Relaxed structures: P63/mmc Hf2S(0001) on P4/mbm Mo3B2(201)

11 cells of Hf2S(0001) on 2 of Mo3B2(201), with [5-4-10] along [10-2]; the film is strained by +1.1% and −4.2% in the plane and +0.9% along its normal. The learned potential PET-MAD placed the film on the substrate, for up to three pairs of terminations. DFT then relaxed up to 6 Å on each side of the interface, with the rest of the substrate held and the rest of the film rigid, and the same atoms of each slab alone.

The interface (48 B, 44 Hf, 72 Mo and 22 S atoms), relaxed in r2SCAN+rVV10:
186
Lattice="0 8.6958 0 -12.0208 0 0 0 0 38.4" pbc="T T F"
B -9.737 2.284 7.405
B -3.727 2.284 7.405
B -11.301 6.631 7.405
B -5.291 6.631 7.405
Mo -10.867 0.248 7.654
Mo -4.856 0.248 7.654
Mo -10.17 4.597 7.653
Mo -4.16 4.597 7.653
Mo -11.992 2.68 7.833
Mo -5.981 2.68 7.833
Mo -9.049 7.031 7.831
Mo -3.039 7.031 7.831
B -8.335 3.175 8.035
B -2.325 3.175 8.035
B -6.696 7.523 8.037
B -0.685 7.523 8.037
Mo -8.045 0.858 8.193
Mo -2.034 0.858 8.193
Mo -6.982 5.202 8.194
Mo -0.972 5.202 8.194
B -11.37 4.301 9.518
B -5.359 4.301 9.518
B -9.668 8.648 9.521
B -3.658 8.648 9.521
Mo -10.075 2.305 9.691
Mo -4.065 2.305 9.691
Mo -10.963 6.653 9.691
Mo -4.952 6.653 9.691
Mo -12.017 0.41 9.922
Mo -6.006 0.41 9.922
Mo -9.021 4.758 9.922
Mo -3.011 4.758 9.922
Mo -7.055 2.908 10.284
Mo -1.044 2.908 10.284
Mo -7.97 7.253 10.284
Mo -1.96 7.253 10.284
B -8.335 0.885 10.442
B -2.324 0.885 10.442
B -6.693 5.232 10.443
B -0.682 5.232 10.443
B -11.361 2.007 11.646
B -5.35 2.007 11.646
B -9.676 6.355 11.646
B -3.666 6.355 11.646
Mo -10.991 4.338 11.817
Mo -4.981 4.338 11.817
Mo -10.045 8.684 11.817
Mo -4.035 8.684 11.817
Mo -9.017 2.477 12.146
Mo -3.007 2.477 12.146
Mo -6.011 6.823 12.146
Mo 0 6.823 12.146
Mo -7.049 0.611 12.472
Mo -1.038 0.611 12.472
Mo -7.977 4.959 12.472
Mo -1.967 4.959 12.472
B -6.687 2.932 12.626
B -0.677 2.932 12.626
B -8.339 7.28 12.626
B -2.329 7.28 12.626
B -9.692 4.074 13.819
B -3.682 4.074 13.819
B -11.344 8.422 13.819
B -5.334 8.422 13.819
Mo -10.983 2.046 13.973
Mo -4.972 2.046 13.973
Mo -10.054 6.394 13.973
Mo -4.043 6.394 13.973
Mo -9.021 0.181 14.319
Mo -2.998 0.182 14.301
Mo -12.018 4.535 14.319
Mo -6.009 4.542 14.287
Mo -7.987 2.664 14.621
Mo -1.953 2.669 14.622
Mo -7.063 7.012 14.616
Mo -1.025 7.016 14.65
B -0.667 0.648 14.807
B -6.688 0.655 14.799
B -8.361 5.004 14.787
B -2.322 5.003 14.801
B -9.698 1.782 16.019
B -3.674 1.793 15.962
B -5.338 6.143 15.98
Mo -4.042 4.137 16.138
B -11.337 6.128 16.055
Mo -4.968 8.455 16.139
Mo -10.068 4.1 16.168
Mo -10.969 8.453 16.192
Mo -6.015 2.293 16.443
Mo -0.001 2.259 16.503
Mo -9.022 6.614 16.506
Mo -3.003 6.619 16.481
Mo -7.079 4.738 16.736
Mo -7.963 0.378 16.784
Mo -1.947 0.361 16.795
Mo -1.034 4.729 16.822
B -8.355 2.72 16.927
B -2.336 2.741 16.896
B -6.683 7.089 16.91
B -0.633 7.06 16.979
Mo -4.024 1.873 18.168
B -3.676 8.155 18.239
Mo -9.97 1.819 18.327
B -11.392 3.787 18.272
B -5.355 3.895 18.287
Mo -5.06 6.222 18.284
B -9.669 8.192 18.302
Mo -10.971 6.166 18.431
Mo -5.931 0.011 18.625
Mo -0.008 0.027 18.724
Mo -9.073 4.296 18.658
Mo -3.1 4.379 18.652
Mo -7.015 2.427 18.753
Mo -1.222 2.427 18.825
Mo -7.906 6.804 18.826
Mo -1.857 6.76 18.837
B -6.807 4.743 18.965
B -2.444 0.364 19.146
B -8.252 0.411 19.19
B -0.703 4.682 19.232
Hf -11.174 3.208 20.784
Hf -9.98 8.5 20.838
Hf -4.391 1.605 20.936
Hf -5.513 4.671 20.902
Hf -3.646 7.205 20.885
Hf -8.128 2.286 21.107
Hf -8.896 5.436 21.149
Hf -0.172 6.365 21.123
Hf -6.773 8.037 21.13
Hf -1.286 0.687 21.187
Hf -2.247 4.039 21.166
Hf -11.381 1.229 23.424
Hf -5.997 2.811 23.385
Hf -8.208 0.438 23.51
Hf -2.703 2.058 23.49
Hf -9.311 3.617 23.504
Hf -0.462 4.392 23.501
Hf -3.804 5.225 23.453
Hf -7.029 5.968 23.452
Hf -10.335 6.803 23.491
Hf -1.645 7.52 23.505
Hf -4.852 8.399 23.455
S -3.042 0.164 25.248
S -6.317 0.966 25.218
S -0.835 2.518 25.232
S -4.16 3.33 25.213
S -7.403 4.104 25.216
S -5.221 6.497 25.225
S -11.788 8.073 25.229
S -9.61 1.739 25.251
S -10.69 4.912 25.262
S -1.954 5.676 25.25
S -8.491 7.261 25.25
Hf -8.164 0.453 27.008
Hf -11.442 1.244 27.008
Hf -2.7 2.034 27.008
Hf -5.978 2.825 27.008
Hf -9.257 3.615 27.008
Hf -0.514 4.406 27.008
Hf -3.793 5.197 27.008
Hf -7.071 5.987 27.008
Hf -10.35 6.777 27.008
Hf -1.607 7.568 27.008
Hf -4.886 8.359 27.008
Hf -1.273 0.759 29.427
Hf -4.552 1.55 29.427
Hf -7.83 2.34 29.427
Hf -11.109 3.131 29.427
Hf -2.366 3.921 29.427
Hf -5.644 4.712 29.427
Hf -8.923 5.502 29.427
Hf -0.18 6.293 29.427
Hf -3.459 7.083 29.427
Hf -6.737 7.874 29.427
Hf -10.016 8.664 29.427
S -3.124 0.268 30.99
S -6.403 1.058 30.99
S -9.681 1.849 30.99
S -0.939 2.639 30.99
S -4.217 3.43 30.99
S -7.495 4.221 30.99
S -10.774 5.011 30.99
S -2.031 5.802 30.99
S -5.31 6.592 30.99
S -8.588 7.383 30.99
S -11.867 8.173 30.99

The strained slab of P63/mmc Hf2S(0001) alone (44 Hf and 22 S atoms), relaxed in r2SCAN+rVV10:
66
Lattice="0 8.6958 0 -12.0208 0 0 0 0 23.04" pbc="T T F"
Hf -1.264 0.739 6.578
Hf -4.543 1.529 6.578
Hf -7.821 2.32 6.578
Hf -11.1 3.11 6.578
Hf -2.357 3.901 6.578
Hf -5.636 4.691 6.578
Hf -8.914 5.482 6.578
Hf -0.172 6.272 6.578
Hf -3.45 7.063 6.578
Hf -6.729 7.853 6.578
Hf -10.007 8.644 6.578
Hf -8.153 0.43 8.912
Hf -11.431 1.221 8.912
Hf -2.689 2.011 8.912
Hf -5.967 2.802 8.912
Hf -9.246 3.592 8.912
Hf -0.503 4.383 8.912
Hf -3.782 5.173 8.912
Hf -7.06 5.964 8.912
Hf -10.339 6.754 8.912
Hf -1.596 7.545 8.912
Hf -4.875 8.335 8.912
S -3.033 0.139 10.699
S -6.311 0.93 10.699
S -9.589 1.72 10.699
S -0.847 2.511 10.699
S -4.125 3.301 10.699
S -7.404 4.092 10.699
S -10.682 4.882 10.699
S -1.94 5.673 10.699
S -5.218 6.463 10.699
S -8.496 7.254 10.699
S -11.775 8.044 10.699
Hf -8.154 0.432 12.479
Hf -11.433 1.222 12.479
Hf -2.69 2.013 12.479
Hf -5.969 2.803 12.479
Hf -9.247 3.594 12.479
Hf -0.505 4.384 12.479
Hf -3.783 5.175 12.479
Hf -7.062 5.965 12.479
Hf -10.34 6.756 12.479
Hf -1.598 7.546 12.479
Hf -4.876 8.337 12.479
Hf -1.264 0.738 14.898
Hf -4.542 1.528 14.898
Hf -7.821 2.319 14.898
Hf -11.099 3.109 14.898
Hf -2.357 3.9 14.898
Hf -5.635 4.69 14.898
Hf -8.914 5.481 14.898
Hf -0.171 6.271 14.898
Hf -3.449 7.062 14.898
Hf -6.728 7.852 14.898
Hf -10.006 8.643 14.898
S -3.115 0.246 16.461
S -6.393 1.037 16.461
S -9.672 1.827 16.461
S -0.929 2.618 16.461
S -4.208 3.408 16.461
S -7.486 4.199 16.461
S -10.764 4.989 16.461
S -2.022 5.78 16.461
S -5.3 6.571 16.461
S -8.579 7.361 16.461
S -11.857 8.152 16.461
